Relaxed structures from a DFT study of a vacancy of Cl in free-standing monolayer BiOCl

They can include metastable forms and reference structures, such as a clean host or a free molecule. Learned potentials proposed many of the starting structures, and made any amorphous part.

A slab (Bi50Cl49O50, charge +2, net moment 1 μB), relaxed in r2SCAN+rVV10:
149
Lattice="19.2536 0 0 0 19.2536 0 0 0 21" pbc="T T F"
Cl 0.002 0.003 7.884
Cl 3.852 0.002 7.885
Cl 7.678 0.005 7.875
Cl 11.551 0.006 7.863
Cl 15.427 0.007 7.874
Cl 0.001 3.844 7.884
Cl 3.849 3.844 7.883
Cl 7.678 3.846 7.874
Cl 11.551 3.846 7.862
Cl 15.427 3.842 7.873
Cl 0.007 7.675 7.873
Cl 3.841 7.675 7.874
Cl 7.689 7.691 7.856
Cl 11.552 7.698 7.863
Cl 15.413 7.691 7.855
Cl 0.007 11.552 7.862
Cl 3.844 11.552 7.863
Cl 7.696 11.552 7.864
Cl 11.552 11.552 7.86
Cl 15.407 11.552 7.863
Cl 0.007 15.43 7.874
Cl 3.843 15.43 7.875
Cl 7.691 15.413 7.858
Cl 11.552 15.407 7.864
Cl 15.413 15.414 7.856
Bi 5.772 1.925 9.229
Bi 9.628 1.925 9.226
Bi 13.476 1.926 9.226
Bi 17.331 1.926 9.228
Bi 1.926 5.773 9.228
Bi 5.8 5.799 9.211
Bi 9.633 5.778 9.223
Bi 13.469 5.778 9.222
Bi 17.304 5.8 9.211
Bi 1.925 9.629 9.224
Bi 5.778 9.634 9.224
Bi 9.63 9.63 9.223
Bi 13.475 9.629 9.222
Bi 17.325 9.635 9.222
Bi 1.926 13.478 9.227
Bi 5.779 13.471 9.226
Bi 9.629 13.475 9.224
Bi 13.475 13.475 9.223
Bi 17.326 13.472 9.224
Bi 1.925 17.334 9.23
Bi 5.799 17.306 9.213
Bi 9.634 17.326 9.225
Bi 13.47 17.326 9.225
Bi 17.304 17.306 9.213
Bi 1.923 1.926 9.267
O 1.926 0.018 10.534
O 9.629 0.003 10.498
O 13.475 0.003 10.497
O 0.018 1.924 10.534
O 3.832 1.924 10.534
O 7.695 1.925 10.5
O 11.552 1.926 10.494
O 15.408 1.925 10.499
O 1.925 3.83 10.533
O 9.629 3.848 10.496
O 13.475 3.847 10.495
O 5.77 3.86 10.504
O 17.334 3.86 10.503
O 3.859 5.769 10.503
O 7.699 5.777 10.493
O 11.552 5.776 10.494
O 15.404 5.777 10.491
O 19.245 5.77 10.503
O 1.925 7.695 10.496
O 5.777 7.7 10.492
O 9.625 7.7 10.494
O 13.479 7.7 10.493
O 17.326 7.699 10.491
O 0.003 9.629 10.495
O 3.847 9.629 10.496
O 7.699 9.625 10.495
O 11.552 9.63 10.494
O 15.405 9.626 10.493
O 1.925 11.553 10.493
O 5.776 11.552 10.496
O 9.629 11.552 10.496
O 13.475 11.552 10.495
O 17.329 11.553 10.493
O 0.003 13.476 10.496
O 3.847 13.476 10.497
O 7.699 13.479 10.496
O 11.552 13.474 10.495
O 15.405 13.479 10.494
O 1.925 15.41 10.499
O 5.778 15.405 10.495
O 9.626 15.404 10.496
O 13.478 15.404 10.495
O 17.327 15.405 10.493
O 3.86 17.336 10.507
O 7.7 17.327 10.496
O 11.552 17.328 10.496
O 15.404 17.327 10.494
O 19.244 17.336 10.506
O 5.771 19.244 10.508
O 17.334 19.245 10.506
Bi 3.916 3.915 11.738
Bi 19.188 3.917 11.736
Bi 3.915 19.19 11.738
Bi 19.188 19.189 11.738
Bi 7.721 0.005 11.775
Bi 11.552 -0.002 11.765
Bi 15.383 0.005 11.775
Bi 7.721 3.847 11.774
Bi 15.384 3.848 11.773
Bi 11.552 3.852 11.763
Bi 0.005 7.722 11.772
Bi 3.847 7.721 11.773
Bi 7.706 7.706 11.756
Bi 11.553 7.702 11.766
Bi 15.399 7.705 11.756
Bi -0.002 11.553 11.762
Bi 3.852 11.552 11.763
Bi 7.703 11.552 11.768
Bi 11.553 11.552 11.759
Bi 15.402 11.552 11.766
Bi 0.006 15.385 11.776
Bi 3.847 15.385 11.777
Bi 7.705 15.399 11.759
Bi 11.552 15.402 11.768
Bi 15.399 15.399 11.757
Cl 5.791 1.925 13.144
Cl 9.624 1.928 13.133
Cl 13.48 1.925 13.132
Cl 17.314 1.923 13.142
Cl 1.925 5.786 13.142
Cl 5.758 5.759 13.134
Cl 9.623 5.772 13.128
Cl 13.484 5.77 13.127
Cl 17.342 5.759 13.132
Cl 1.926 9.619 13.131
Cl 5.769 9.62 13.128
Cl 9.623 9.623 13.126
Cl 13.481 9.623 13.126
Cl 17.335 9.62 13.127
Cl 1.925 13.483 13.133
Cl 5.77 13.482 13.13
Cl 9.624 13.478 13.128
Cl 13.481 13.479 13.127
Cl 17.333 13.481 13.128
Cl 1.925 17.311 13.145
Cl 5.761 17.342 13.136
Cl 9.624 17.333 13.13
Cl 13.481 17.334 13.129
Cl 17.345 17.345 13.135

A slab (Bi50Cl49O50, charge +1), relaxed in r2SCAN+rVV10:
149
Lattice="19.2536 0 0 0 19.2536 0 0 0 21" pbc="T T F"
Cl 7.694 7.694 7.847
Cl 15.407 7.696 7.848
Cl 7.695 15.406 7.848
Cl 15.407 15.407 7.849
Cl 7.683 0.003 7.865
Cl 11.551 0.003 7.856
Cl 15.42 0.003 7.865
Cl 3.852 3.849 7.87
Cl 7.683 3.847 7.862
Cl 11.551 3.846 7.855
Cl 15.42 3.843 7.865
Cl 19.25 3.848 7.874
Cl 0.005 7.68 7.863
Cl 3.842 7.679 7.862
Cl 11.551 7.698 7.854
Cl 0.004 11.55 7.852
Cl 3.845 11.55 7.852
Cl 7.697 11.551 7.854
Cl 11.551 11.551 7.855
Cl 15.405 11.551 7.854
Cl 0.005 15.423 7.862
Cl 3.842 15.423 7.862
Cl 11.551 15.405 7.855
Cl 3.857 19.249 7.871
Cl 19.249 19.249 7.872
Bi 1.922 1.925 9.245
Bi 5.771 1.924 9.228
Bi 9.629 1.923 9.229
Bi 13.473 1.924 9.229
Bi 17.33 1.924 9.23
Bi 1.928 5.774 9.229
Bi 5.803 5.799 9.209
Bi 9.633 5.776 9.228
Bi 13.469 5.777 9.228
Bi 17.303 5.802 9.21
Bi 1.924 9.632 9.226
Bi 5.778 9.633 9.229
Bi 9.629 9.629 9.229
Bi 13.474 9.629 9.228
Bi 17.323 9.634 9.228
Bi 1.926 13.473 9.227
Bi 5.778 13.471 9.23
Bi 9.629 13.474 9.229
Bi 13.474 13.474 9.229
Bi 17.326 13.473 9.23
Bi 1.925 17.33 9.229
Bi 5.8 17.304 9.21
Bi 9.633 17.325 9.23
Bi 13.471 17.324 9.23
Bi 17.304 17.303 9.211
O 1.925 0.012 10.527
O 9.628 0.001 10.498
O 13.475 0.001 10.499
O 0.01 1.923 10.527
O 3.843 1.922 10.524
O 7.695 1.926 10.5
O 11.551 1.926 10.497
O 15.407 1.924 10.499
O 1.925 3.833 10.528
O 9.628 3.849 10.498
O 13.475 3.848 10.497
O 5.77 3.861 10.501
O 17.334 3.861 10.501
O 3.859 5.769 10.502
O 7.704 5.777 10.493
O 11.552 5.776 10.497
O 15.399 5.776 10.493
O 19.244 5.772 10.501
O 1.927 7.697 10.497
O 5.775 7.704 10.494
O 9.626 7.702 10.496
O 13.477 7.702 10.495
O 17.328 7.704 10.493
O 0.002 9.629 10.497
O 3.849 9.63 10.498
O 7.701 9.627 10.496
O 11.551 9.628 10.496
O 15.403 9.628 10.495
O 1.926 11.552 10.495
O 5.775 11.552 10.497
O 9.626 11.552 10.497
O 13.477 11.552 10.497
O 17.329 11.553 10.497
O 0.003 13.476 10.497
O 3.848 13.476 10.498
O 7.7 13.477 10.496
O 11.552 13.477 10.497
O 15.403 13.477 10.496
O 1.925 15.409 10.497
O 5.775 15.4 10.494
O 9.627 15.402 10.497
O 13.478 15.402 10.497
O 17.329 15.399 10.495
O 3.861 17.335 10.503
O 7.704 17.327 10.495
O 11.552 17.328 10.498
O 15.4 17.328 10.495
O 19.243 17.334 10.504
O 5.771 19.242 10.503
O 17.334 19.242 10.504
Bi 3.914 3.913 11.727
Bi 19.194 3.914 11.724
Bi 3.911 19.196 11.723
Bi 19.192 19.194 11.726
Bi 7.72 0.002 11.771
Bi 11.552 0 11.766
Bi 15.381 0.002 11.771
Bi 7.722 3.85 11.77
Bi 11.553 3.851 11.766
Bi 15.384 3.852 11.769
Bi 0.002 7.725 11.768
Bi 3.851 7.725 11.769
Bi 7.707 7.707 11.76
Bi 11.552 7.705 11.765
Bi 15.398 7.707 11.76
Bi -0.001 11.555 11.765
Bi 3.851 11.554 11.765
Bi 7.705 11.553 11.766
Bi 11.552 11.553 11.766
Bi 15.4 11.553 11.766
Bi 0.005 15.385 11.771
Bi 3.85 15.385 11.771
Bi 7.705 15.4 11.761
Bi 11.552 15.4 11.766
Bi 15.4 15.398 11.761
Cl 9.623 1.928 13.144
Cl 13.481 1.926 13.143
Cl 17.317 1.925 13.149
Cl 5.759 5.758 13.142
Cl 9.624 5.772 13.141
Cl 13.483 5.771 13.139
Cl 17.337 5.763 13.137
Cl 1.927 9.621 13.144
Cl 5.771 9.624 13.142
Cl 9.624 9.625 13.139
Cl 13.481 9.625 13.138
Cl 17.336 9.622 13.14
Cl 1.925 13.483 13.145
Cl 5.77 13.482 13.142
Cl 9.624 13.48 13.138
Cl 13.481 13.48 13.139
Cl 17.334 13.48 13.142
Cl 5.764 17.341 13.142
Cl 9.624 17.334 13.14
Cl 13.48 17.336 13.141
Cl 17.343 17.341 13.14
Cl 5.791 1.924 13.153
Cl 1.923 5.783 13.15
Cl 1.924 17.31 13.153

A slab (Bi50Cl49O50, net moment 1 μB), relaxed in r2SCAN+rVV10:
149
Lattice="19.2536 0 0 0 19.2536 0 0 0 21" pbc="T T F"
Cl 7.737 3.83 7.828
Cl 3.828 7.736 7.828
Cl 11.558 3.843 7.858
Cl 15.412 3.838 7.861
Cl 19.232 3.819 7.855
Cl 3.854 3.851 7.852
Cl 7.72 7.72 7.86
Cl 11.56 7.702 7.859
Cl 15.406 7.694 7.857
Cl 19.228 7.706 7.857
Cl 3.843 11.557 7.858
Cl 7.701 11.559 7.859
Cl 11.558 11.559 7.858
Cl 15.402 11.556 7.857
Cl 19.244 11.558 7.857
Cl 3.839 15.411 7.861
Cl 7.695 15.405 7.858
Cl 11.556 15.401 7.857
Cl 15.408 15.409 7.854
Cl 19.248 15.413 7.86
Cl 3.823 19.23 7.856
Cl 7.708 19.228 7.857
Cl 11.558 19.245 7.857
Cl 15.411 19.249 7.86
Cl -0.001 19.251 7.853
Bi 1.907 1.911 9.211
Bi 9.62 1.928 9.242
Bi 13.466 1.924 9.246
Bi 17.318 1.93 9.231
Bi 5.784 1.967 9.246
Bi 1.966 5.788 9.245
Bi 9.612 5.777 9.244
Bi 13.468 5.774 9.246
Bi 17.325 5.792 9.235
Bi 1.928 9.622 9.241
Bi 5.779 9.612 9.244
Bi 9.622 9.622 9.243
Bi 13.472 9.627 9.246
Bi 17.325 9.631 9.241
Bi 1.926 13.468 9.246
Bi 5.774 13.469 9.246
Bi 9.627 13.473 9.246
Bi 13.474 13.475 9.246
Bi 17.326 13.471 9.246
Bi 1.929 17.322 9.231
Bi 5.79 17.327 9.236
Bi 9.628 17.326 9.242
Bi 13.469 17.326 9.247
Bi 17.308 17.308 9.234
Bi 5.746 5.747 9.274
O 1.918 0.007 10.505
O 0.007 1.917 10.505
O 3.845 1.909 10.498
O 7.707 1.898 10.511
O 11.549 1.922 10.511
O 15.401 1.92 10.509
O 1.909 3.844 10.497
O 5.843 3.837 10.467
O 9.618 3.847 10.502
O 13.472 3.847 10.511
O 17.328 3.845 10.509
O 3.836 5.844 10.467
O 7.709 5.791 10.52
O 11.549 5.773 10.509
O 15.404 5.772 10.508
O 19.245 5.77 10.518
O 1.897 7.708 10.51
O 5.791 7.709 10.521
O 9.633 7.706 10.509
O 13.478 7.697 10.509
O 17.326 7.702 10.507
O 3.847 9.618 10.502
O 7.707 9.632 10.509
O 11.556 9.629 10.512
O 15.399 9.624 10.513
O 19.241 9.633 10.512
O 1.922 11.549 10.511
O 5.774 11.548 10.509
O 9.629 11.556 10.512
O 13.479 11.553 10.51
O 17.32 11.555 10.511
O 3.847 13.472 10.511
O 7.697 13.478 10.51
O 11.553 13.479 10.51
O 15.401 13.48 10.513
O 19.251 13.475 10.511
O 1.92 15.402 10.509
O 5.772 15.404 10.508
O 9.623 15.399 10.514
O 13.479 15.402 10.513
O 17.328 15.403 10.509
O 3.846 17.329 10.509
O 7.701 17.326 10.508
O 11.553 17.321 10.512
O 15.402 17.328 10.509
O 19.246 17.334 10.514
O 5.769 19.245 10.52
O 9.632 19.242 10.513
O 17.334 19.246 10.514
O 13.474 19.251 10.512
Bi 19.217 3.876 11.738
Bi 3.872 19.22 11.737
Bi 19.211 19.213 11.732
Bi 7.713 0 11.774
Bi 11.544 -0.001 11.781
Bi 15.385 0.004 11.78
Bi 15.384 3.85 11.778
Bi 7.658 3.861 11.765
Bi 11.529 3.85 11.772
Bi -0.001 7.717 11.773
Bi 3.862 7.66 11.765
Bi 7.699 7.698 11.787
Bi 11.544 7.699 11.776
Bi 15.396 7.701 11.772
Bi -0.001 11.547 11.78
Bi 3.851 11.529 11.772
Bi 7.7 11.545 11.777
Bi 11.549 11.549 11.777
Bi 15.4 11.55 11.778
Bi 0.004 15.386 11.779
Bi 3.85 15.387 11.778
Bi 7.7 15.396 11.773
Bi 11.549 15.4 11.778
Bi 15.399 15.399 11.775
Bi 3.659 3.661 11.925
Cl 5.771 1.932 13.172
Cl 9.639 1.901 13.163
Cl 13.485 1.921 13.164
Cl 17.324 1.92 13.17
Cl 17.34 5.745 13.162
Cl 1.935 5.766 13.172
Cl 5.798 5.798 13.152
Cl 9.645 5.787 13.164
Cl 13.485 5.766 13.161
Cl 1.9 9.638 13.163
Cl 5.785 9.645 13.164
Cl 9.642 9.641 13.166
Cl 13.483 9.625 13.164
Cl 17.323 9.627 13.165
Cl 1.919 13.483 13.164
Cl 5.766 13.483 13.161
Cl 9.625 13.481 13.164
Cl 13.483 13.482 13.165
Cl 17.329 13.484 13.166
Cl 1.922 17.32 13.17
Cl 5.746 17.338 13.162
Cl 9.629 17.322 13.166
Cl 13.484 17.329 13.167
Cl 17.349 17.35 13.162

A slab (Bi50Cl49O50, net moment 1 μB), relaxed in r2SCAN+rVV10:
149
Lattice="19.2536 0 0 0 19.2536 0 0 0 21" pbc="T T F"
Cl 19.248 -0.001 7.836
Cl 3.851 3.859 7.838
Cl 7.707 3.858 7.847
Cl 15.402 3.853 7.848
Cl 19.247 3.851 7.837
Cl 3.849 7.701 7.848
Cl 19.248 7.701 7.848
Cl 3.851 15.399 7.847
Cl 19.247 15.401 7.847
Cl 3.855 19.246 7.837
Cl 7.708 19.247 7.846
Cl 15.402 19.25 7.847
Cl 11.554 3.855 7.852
Cl 7.7 7.702 7.858
Cl 11.553 7.704 7.859
Cl 15.404 7.701 7.855
Cl 3.852 11.55 7.854
Cl 7.702 11.551 7.861
Cl 11.552 11.551 7.861
Cl 15.401 11.552 7.859
Cl 19.25 11.55 7.853
Cl 7.701 15.4 7.858
Cl 11.553 15.4 7.859
Cl 15.403 15.403 7.855
Cl 11.553 19.25 7.852
Bi 1.917 1.927 9.172
Bi 5.789 1.924 9.224
Bi 9.63 1.924 9.241
Bi 13.471 1.925 9.241
Bi 17.312 1.926 9.221
Bi 1.932 5.792 9.222
Bi 5.78 5.777 9.244
Bi 9.627 5.776 9.244
Bi 13.474 5.777 9.244
Bi 17.324 5.784 9.238
Bi 1.925 9.634 9.242
Bi 5.777 9.628 9.246
Bi 9.626 9.627 9.249
Bi 13.477 9.627 9.247
Bi 17.326 9.629 9.244
Bi 1.927 13.473 9.241
Bi 5.778 13.478 9.245
Bi 9.626 13.478 9.248
Bi 13.477 13.477 9.247
Bi 17.328 13.477 9.243
Bi 1.93 17.314 9.222
Bi 5.776 17.33 9.245
Bi 9.626 17.327 9.243
Bi 13.475 17.326 9.243
Bi 17.324 17.323 9.238
O 1.923 0.011 10.463
O 5.782 0.009 10.501
O 9.63 -0.001 10.505
O 13.473 -0.001 10.505
O 17.328 0.007 10.501
O 0.01 1.925 10.467
O 3.842 1.926 10.462
O 7.705 1.927 10.5
O 11.551 1.925 10.507
O 15.4 1.926 10.5
O 1.923 3.838 10.467
O 5.778 3.843 10.503
O 17.329 3.845 10.502
O 9.631 3.853 10.506
O 13.473 3.851 10.505
O 0.006 5.775 10.503
O 3.841 5.778 10.502
O 7.7 5.777 10.508
O 11.553 5.781 10.51
O 15.404 5.775 10.505
O 1.923 7.704 10.501
O 5.775 7.699 10.509
O 9.624 7.702 10.514
O 13.48 7.701 10.513
O 17.329 7.699 10.505
O -0.002 9.63 10.507
O 3.851 9.63 10.507
O 7.7 9.624 10.514
O 11.552 9.626 10.513
O 15.403 9.624 10.512
O 1.924 11.552 10.508
O 5.779 11.552 10.511
O 9.626 11.551 10.514
O 13.479 11.552 10.513
O 17.324 11.552 10.51
O -0.002 13.473 10.506
O 3.85 13.474 10.506
O 7.701 13.479 10.514
O 11.552 13.477 10.513
O 15.403 13.48 10.512
O 1.922 15.4 10.5
O 5.776 15.404 10.508
O 9.625 15.401 10.513
O 13.48 15.403 10.512
O 17.329 15.405 10.505
O 0.006 17.33 10.502
O 3.841 17.323 10.502
O 7.7 17.326 10.508
O 11.552 17.324 10.51
O 15.405 17.328 10.505
Bi 0.006 0.01 11.733
Bi 3.819 0.031 11.744
Bi 0.005 3.849 11.731
Bi 3.829 3.831 11.741
Bi 7.694 0.003 11.77
Bi 11.549 -0.002 11.773
Bi 15.401 0.004 11.771
Bi 7.698 3.847 11.772
Bi 15.402 3.848 11.771
Bi 11.55 3.851 11.773
Bi 0.004 7.705 11.771
Bi 3.848 7.7 11.772
Bi 7.7 7.7 11.775
Bi 11.551 7.701 11.779
Bi 15.402 7.7 11.773
Bi -0.002 11.555 11.774
Bi 3.852 11.554 11.774
Bi 7.701 11.553 11.78
Bi 11.552 11.552 11.779
Bi 15.403 11.553 11.778
Bi 0.005 15.405 11.769
Bi 3.849 15.411 11.771
Bi 7.699 15.405 11.775
Bi 11.551 15.403 11.779
Bi 15.404 15.404 11.772
Cl 5.749 5.748 13.148
Cl 17.353 5.744 13.148
Cl 5.751 17.35 13.147
Cl 17.356 17.357 13.147
Cl 5.782 1.924 13.153
Cl 9.628 1.927 13.157
Cl 13.481 1.925 13.157
Cl 17.327 1.923 13.153
Cl 1.927 5.77 13.154
Cl 9.627 5.777 13.161
Cl 13.483 5.774 13.16
Cl 1.922 9.621 13.158
Cl 5.774 9.624 13.162
Cl 9.627 9.626 13.164
Cl 13.481 9.625 13.164
Cl 17.332 9.621 13.16
Cl 1.921 13.477 13.158
Cl 5.775 13.477 13.161
Cl 9.628 13.476 13.164
Cl 13.48 13.478 13.163
Cl 17.328 13.478 13.16
Cl 1.929 17.327 13.152
Cl 9.627 17.327 13.161
Cl 13.481 17.331 13.16

A slab (Bi50Cl49O50, net moment 1 μB), relaxed in HSE06:
149
Lattice="19.2772 0 0 0 19.2772 0 0 0 21" pbc="T T F"
Cl 19.273 0.001 7.836
Cl 3.855 3.862 7.836
Cl 7.716 3.864 7.843
Cl 15.42 3.857 7.844
Cl 19.274 3.853 7.835
Cl 3.854 7.71 7.843
Cl 19.273 7.71 7.844
Cl 3.855 15.417 7.842
Cl 19.271 15.419 7.844
Cl 3.862 19.27 7.837
Cl 7.718 19.272 7.842
Cl 15.421 19.275 7.845
Cl 11.568 3.86 7.85
Cl 7.708 7.71 7.853
Cl 11.567 7.714 7.855
Cl 15.424 7.709 7.851
Cl 3.855 11.565 7.85
Cl 7.711 11.565 7.856
Cl 11.567 11.566 7.856
Cl 15.42 11.566 7.855
Cl 19.274 11.564 7.85
Cl 7.711 15.42 7.854
Cl 11.567 15.42 7.856
Cl 15.423 15.424 7.853
Cl 11.567 19.275 7.851
Bi 1.919 1.932 9.187
Bi 5.796 1.925 9.23
Bi 9.642 1.927 9.25
Bi 13.488 1.928 9.25
Bi 17.334 1.928 9.229
Bi 1.934 5.799 9.228
Bi 5.79 5.787 9.247
Bi 17.344 5.793 9.244
Bi 1.928 9.646 9.249
Bi 1.929 13.491 9.25
Bi 1.933 17.335 9.23
Bi 17.345 17.344 9.246
Bi 9.64 5.783 9.251
Bi 13.491 5.783 9.251
Bi 5.783 9.641 9.252
Bi 9.639 9.639 9.254
Bi 13.493 9.639 9.253
Bi 17.348 9.643 9.25
Bi 5.784 13.495 9.253
Bi 9.638 13.495 9.254
Bi 13.493 13.494 9.253
Bi 17.35 13.494 9.251
Bi 9.638 17.349 9.252
Bi 13.491 17.349 9.252
Bi 5.784 17.351 9.251
O 1.926 0.009 10.467
O 5.793 0.009 10.497
O 9.642 -0.001 10.505
O 13.49 0 10.506
O 17.347 0.007 10.499
O 0.009 1.929 10.471
O 3.849 1.929 10.466
O 7.715 1.93 10.501
O 11.566 1.928 10.508
O 15.419 1.928 10.5
O 1.926 3.846 10.471
O 5.788 3.849 10.499
O 9.643 3.858 10.505
O 13.491 3.857 10.506
O 17.348 3.851 10.499
O 0.004 5.784 10.499
O 3.848 5.787 10.498
O 7.71 5.785 10.506
O 11.567 5.788 10.509
O 15.423 5.784 10.505
O 1.926 7.713 10.5
O 5.783 7.71 10.506
O 9.636 7.712 10.512
O 13.497 7.711 10.51
O 17.349 7.71 10.504
O -0.001 9.641 10.506
O 3.855 9.641 10.506
O 7.71 9.637 10.511
O 11.566 9.638 10.51
O 15.422 9.637 10.51
O 1.927 11.566 10.507
O 5.786 11.566 10.51
O 9.638 11.566 10.511
O 13.495 11.566 10.51
O 17.346 11.566 10.509
O 3.855 13.491 10.505
O 7.711 13.495 10.511
O 11.567 13.494 10.51
O 15.421 13.496 10.511
O 19.275 13.49 10.506
O 1.925 15.419 10.501
O 5.785 15.422 10.508
O 9.637 15.42 10.512
O 13.496 15.422 10.511
O 17.348 15.423 10.505
O 0.006 17.347 10.5
O 3.846 17.341 10.498
O 7.71 17.347 10.508
O 11.566 17.345 10.51
O 15.423 17.35 10.506
Bi 0.007 0.01 11.726
Bi 3.823 0.033 11.737
Bi 3.841 3.842 11.729
Bi 0.003 3.857 11.722
Bi 7.702 0.003 11.761
Bi 11.564 -0.001 11.766
Bi 15.422 0.003 11.762
Bi 7.706 3.852 11.761
Bi 11.564 3.856 11.766
Bi 15.423 3.855 11.761
Bi 0.003 7.715 11.761
Bi 3.853 7.709 11.761
Bi 7.711 7.712 11.764
Bi 11.565 7.71 11.768
Bi 15.42 7.712 11.764
Bi -0.001 11.57 11.766
Bi 3.856 11.57 11.765
Bi 7.71 11.567 11.769
Bi 11.566 11.567 11.768
Bi 15.421 11.567 11.768
Bi 0.004 15.427 11.761
Bi 3.855 15.433 11.762
Bi 7.71 15.423 11.766
Bi 11.565 15.422 11.769
Bi 15.421 15.421 11.764
Cl 5.756 5.756 13.15
Cl 5.761 17.368 13.149
Cl 5.779 1.927 13.158
Cl 9.639 1.93 13.159
Cl 13.496 1.928 13.159
Cl 17.36 1.924 13.158
Cl 1.929 5.768 13.158
Cl 9.639 5.785 13.162
Cl 13.499 5.782 13.162
Cl 17.373 5.754 13.151
Cl 1.925 9.632 13.16
Cl 5.782 9.636 13.162
Cl 9.639 9.638 13.164
Cl 13.496 9.637 13.164
Cl 17.352 9.633 13.162
Cl 1.923 13.494 13.16
Cl 5.783 13.493 13.162
Cl 9.64 13.491 13.165
Cl 13.495 13.493 13.164
Cl 17.348 13.494 13.162
Cl 9.64 17.347 13.162
Cl 1.929 17.356 13.158
Cl 13.496 17.351 13.162
Cl 17.375 17.377 13.15

A slab (Bi50Cl49O50, charge -1), relaxed in r2SCAN+rVV10:
149
Lattice="19.2536 0 0 0 19.2536 0 0 0 21" pbc="T T F"
Cl 7.793 3.819 7.791
Cl 3.811 7.788 7.795
Cl 11.563 3.838 7.863
Cl 15.392 3.832 7.856
Cl 19.221 3.805 7.855
Cl 3.847 3.851 7.851
Cl 7.744 7.745 7.851
Cl 11.573 7.706 7.853
Cl 15.401 7.698 7.863
Cl 19.213 7.718 7.862
Cl 3.833 11.56 7.866
Cl 7.702 11.57 7.854
Cl 11.569 11.568 7.853
Cl 15.402 11.558 7.859
Cl 19.236 11.553 7.866
Cl 3.828 15.388 7.855
Cl 7.698 15.396 7.863
Cl 11.56 15.399 7.857
Cl 15.408 15.406 7.861
Cl 19.236 15.398 7.862
Cl 3.806 19.219 7.854
Cl 7.725 19.212 7.856
Cl 11.555 19.236 7.862
Cl 15.399 19.238 7.861
Cl 19.248 19.251 7.858
Bi 1.909 1.918 9.233
Bi 17.306 1.928 9.244
Bi 1.931 17.309 9.246
Bi 9.601 1.93 9.259
Bi 13.457 1.921 9.265
Bi 5.775 1.976 9.281
Bi 5.738 5.737 9.278
Bi 1.979 5.775 9.286
Bi 9.607 5.778 9.254
Bi 13.469 5.769 9.26
Bi 17.341 5.776 9.267
Bi 1.931 9.601 9.265
Bi 5.777 9.607 9.258
Bi 9.623 9.624 9.251
Bi 13.476 9.626 9.26
Bi 17.327 9.621 9.262
Bi 1.923 13.459 9.268
Bi 5.769 13.471 9.261
Bi 9.625 13.476 9.259
Bi 13.476 13.476 9.262
Bi 17.326 13.466 9.267
Bi 5.769 17.346 9.269
Bi 9.618 17.325 9.258
Bi 13.465 17.325 9.265
Bi 17.315 17.314 9.262
O 5.914 3.854 10.411
O 3.856 5.912 10.414
O 3.853 1.888 10.509
O 7.704 1.887 10.535
O 11.542 1.919 10.529
O 15.39 1.909 10.525
O 19.244 1.907 10.506
O 1.885 3.845 10.518
O 9.607 3.849 10.514
O 13.468 3.843 10.523
O 17.305 3.83 10.513
O 7.724 5.812 10.535
O 11.547 5.77 10.521
O 15.398 5.77 10.525
O 19.234 5.772 10.541
O 1.885 7.7 10.54
O 5.811 7.722 10.537
O 9.649 7.716 10.508
O 13.475 7.696 10.518
O 17.318 7.698 10.527
O 3.847 9.605 10.519
O 7.715 9.649 10.508
O 11.563 9.637 10.523
O 15.395 9.622 10.531
O 19.233 9.624 10.535
O 1.918 11.542 10.533
O 5.768 11.546 10.523
O 9.636 11.562 10.524
O 13.483 11.556 10.521
O 17.316 11.55 10.53
O 3.843 13.469 10.526
O 7.694 13.474 10.518
O 11.556 13.481 10.52
O 15.402 13.481 10.532
O 19.244 13.467 10.532
O 1.908 15.391 10.527
O 5.77 15.399 10.526
O 9.622 15.393 10.529
O 13.481 15.401 10.531
O 17.326 15.4 10.528
O 3.829 17.304 10.511
O 7.699 17.317 10.525
O 11.55 17.315 10.527
O 15.4 17.325 10.527
O 19.244 17.328 10.535
O 1.905 19.248 10.507
O 5.777 19.238 10.537
O 9.625 19.232 10.529
O 13.467 19.244 10.529
O 17.326 19.244 10.533
Bi 3.81 0.011 11.784
Bi 11.532 -0.002 11.795
Bi 15.384 -0.001 11.793
Bi 11.516 3.848 11.785
Bi 15.386 3.847 11.786
Bi 19.242 3.825 11.776
Bi 7.622 3.878 11.765
Bi 3.881 7.619 11.77
Bi 7.7 7.699 11.806
Bi 11.541 7.699 11.781
Bi 15.391 7.693 11.788
Bi 19.245 7.697 11.791
Bi -0.001 11.535 11.8
Bi 3.849 11.518 11.788
Bi 7.699 11.542 11.782
Bi 11.549 11.55 11.786
Bi 15.399 11.546 11.793
Bi -0.001 15.386 11.794
Bi 3.848 15.394 11.786
Bi 7.692 15.393 11.788
Bi 11.544 15.4 11.791
Bi 15.396 15.397 11.793
Bi 7.693 19.244 11.785
Bi 19.231 19.235 11.753
Bi 3.408 3.398 12.18
Cl 5.749 1.896 13.207
Cl 9.648 1.898 13.189
Cl 13.472 1.914 13.19
Cl 17.313 1.911 13.199
Cl 1.894 5.739 13.209
Cl 17.304 5.749 13.191
Cl 9.662 5.798 13.186
Cl 13.477 5.768 13.185
Cl 5.881 5.88 13.181
Cl 1.895 9.644 13.191
Cl 13.481 9.629 13.191
Cl 17.306 9.631 13.198
Cl 5.797 9.66 13.187
Cl 9.659 9.659 13.193
Cl 1.913 13.472 13.193
Cl 5.769 13.475 13.185
Cl 9.63 13.479 13.191
Cl 13.484 13.484 13.195
Cl 17.321 13.48 13.198
Cl 1.916 17.32 13.199
Cl 5.756 17.302 13.189
Cl 9.635 17.305 13.196
Cl 13.479 17.321 13.197
Cl 17.342 17.345 13.191
